Relaxed surfaces of BaCaSi4 (I-4m2)

Miller indices refer to the conventional cell with roughly a = 4.5 Å, c = 13.8 Å. A slab's termination, or an adsorbate's site, needn't be the most stable one. Unless it was free, the lattice is the bulk crystal's, which may come from another functional.

A (112) slab (5 Ba, 5 Ca and 20 Si atoms), relaxed in r2SCAN:
30
Lattice="6.3289 0 0 0 7.6098 0 0 0 28.3116" pbc="T T F"
Si 4.79 1.321 8.02
Si 6.238 5.06 7.979
Ba 3.072 6.183 8.012
Ca 1.466 2.426 8.559
Si 4.762 3.442 8.941
Si 6.253 7.281 8.929
Si 1.633 0.11 10.676
Si 3.156 3.901 10.699
Ca 4.769 1.15 11.312
Ba 0.02 4.974 11.341
Si 3.189 6.097 11.637
Si 1.646 2.186 11.679
Si 0.055 2.575 13.637
Si 4.788 6.43 13.703
Ba 3.212 3.662 14.156
Ca 1.635 7.467 14.156
Si 4.788 0.894 14.609
Si 0.055 4.749 14.675
Si 1.646 5.138 16.633
Si 3.189 1.227 16.674
Ba 0.02 2.351 16.971
Ca 4.769 6.174 16.999
Si 3.156 3.423 17.612
Si 1.633 7.214 17.636
Si 6.253 0.043 19.383
Si 4.762 3.882 19.37
Ca 1.466 4.898 19.753
Ba 3.072 1.141 20.3
Si 6.238 2.264 20.332
Si 4.79 6.004 20.292

A (110) slab (10 Ba, 10 Ca and 40 Si atoms), relaxed in r2SCAN:
60
Lattice="6.3289 0 0 0 13.8412 0 0 0 31.6222" pbc="T T F"
Ca 1.582 10.381 8.216
Si 4.588 9.252 8.296
Si 4.905 11.51 8.296
Ba 0.153 0.293 9.179
Ba 3.011 6.627 9.179
Si 6.215 8.038 9.51
Si 3.278 12.724 9.51
Si 3.297 1.285 9.566
Si 6.196 5.636 9.566
Si 1.582 9.211 10.989
Si 1.583 11.551 10.989
Si 4.793 2.313 11.123
Si 4.7 4.608 11.123
Ca 1.582 3.46 11.156
Ca 4.747 10.381 11.209
Si 0.05 1.187 12.582
Si 3.114 5.733 12.582
Si 3.148 8.108 12.551
Si 0.016 12.654 12.551
Ba 6.308 6.942 12.678
Ba 3.185 13.82 12.678
Si 1.567 2.323 14.19
Si 1.598 4.598 14.19
Si 4.743 9.246 14.239
Ca 1.582 10.381 14.234
Si 4.75 11.516 14.239
Ca 4.747 3.46 14.273
Ba 6.319 0 15.811
Si 3.141 1.199 15.787
Si 0.024 5.721 15.787
Ba 3.174 6.921 15.811
Si 0.024 8.12 15.835
Si 3.141 12.642 15.835
Ca 4.747 10.381 17.349
Si 4.75 2.325 17.383
Ca 1.582 3.46 17.388
Si 4.743 4.596 17.383
Si 1.598 9.243 17.432
Si 1.567 11.519 17.432
Ba 3.185 0.021 18.944
Ba 6.308 6.899 18.944
Si 3.114 8.108 19.04
Si 0.05 12.654 19.04
Si 0.016 1.188 19.071
Si 3.148 5.733 19.071
Ca 4.747 3.46 20.413
Si 4.7 9.233 20.499
Ca 1.582 10.381 20.466
Si 4.793 11.529 20.499
Si 1.583 2.291 20.633
Si 1.582 4.63 20.633
Si 3.278 1.117 22.112
Si 6.215 5.803 22.112
Si 6.196 8.205 22.056
Si 3.297 12.557 22.056
Ba 3.011 7.214 22.444
Ba 0.153 13.548 22.444
Si 4.905 2.331 23.326
Si 4.588 4.59 23.326
Ca 1.582 3.46 23.406

A (213) slab (6 Ba, 6 Ca and 24 Si atoms), relaxed in r2SCAN with the first 16 atoms held:
36
Lattice="7.6098 0 0 1.3159 9.9199 0 0 0 26.3769" pbc="T T F"
Si 3.522 6.599 11.126
Ba 6.294 8.25 11.133
Si 3.884 1.504 11.572
Ca 2.489 9.764 11.592
Si 7.75 3.01 12.058
Si 6.072 1.213 12.529
Si 2.206 2.736 12.962
Ba 4.978 4.387 12.969
Ca 1.173 5.901 13.428
Si 3.884 7.56 13.408
Si 7.75 9.066 13.894
Si 6.072 7.27 14.365
Ba 3.662 0.524 14.805
Si 2.206 8.792 14.798
Si 2.568 3.697 15.244
Ca 7.467 2.038 15.264
Si 6.417 9.33 8
Ca 3.862 7.764 8.24
Si 1.33 0.724 8.491
Si 8.624 8.969 8.936
Ba 6.233 2.363 9.047
Si 3.486 0.586 9.342
Si 5.139 5.412 9.774
Ca 2.451 3.73 9.958
Si 1.469 6.805 10.028
Si 7.371 5.124 10.606
Si 6.422 5.19 15.82
Si 4.714 3.448 16.325
Si 0.968 4.941 16.542
Ba 3.739 6.64 16.856
Ca 7.501 8.146 16.9
Si 2.668 9.836 16.982
Si 5.221 1.314 17.465
Si 4.893 9.594 17.985
Si 7.28 0.732 18.411
Ba 2.269 2.683 18.615

A (101) slab (4 Ba, 4 Ca and 16 Si atoms), relaxed in r2SCAN with the first 12 atoms held:
24
Lattice="4.4752 0 0 -2.2376 7.2734 0 0 0 31.7681" pbc="T T F"
Ca 2.238 1.916 12.158
Si 0 4.064 12.853
Si 0 6.353 13.593
Si 0 0.146 13.938
Si 0 2.308 14.637
Ba 2.238 4.52 15.352
Ca 2.238 0.539 16.416
Si 0 2.687 17.111
Si 0 4.976 17.851
Si 2.238 6.043 18.196
Si 0 0.931 18.895
Ba 2.238 3.143 19.61
Ca 2.238 3.323 8.253
Si 0 5.337 8.64
Si 2.238 0.367 9.266
Si 0 1.464 9.471
Si 0 3.611 10.409
Ba 2.238 5.896 11.095
Ca 0 6.449 20.677
Si 0 1.364 21.353
Si 0 3.604 22.206
Si 2.238 4.702 22.462
Si 2.238 6.921 23.023
Ba 2.238 1.788 23.943
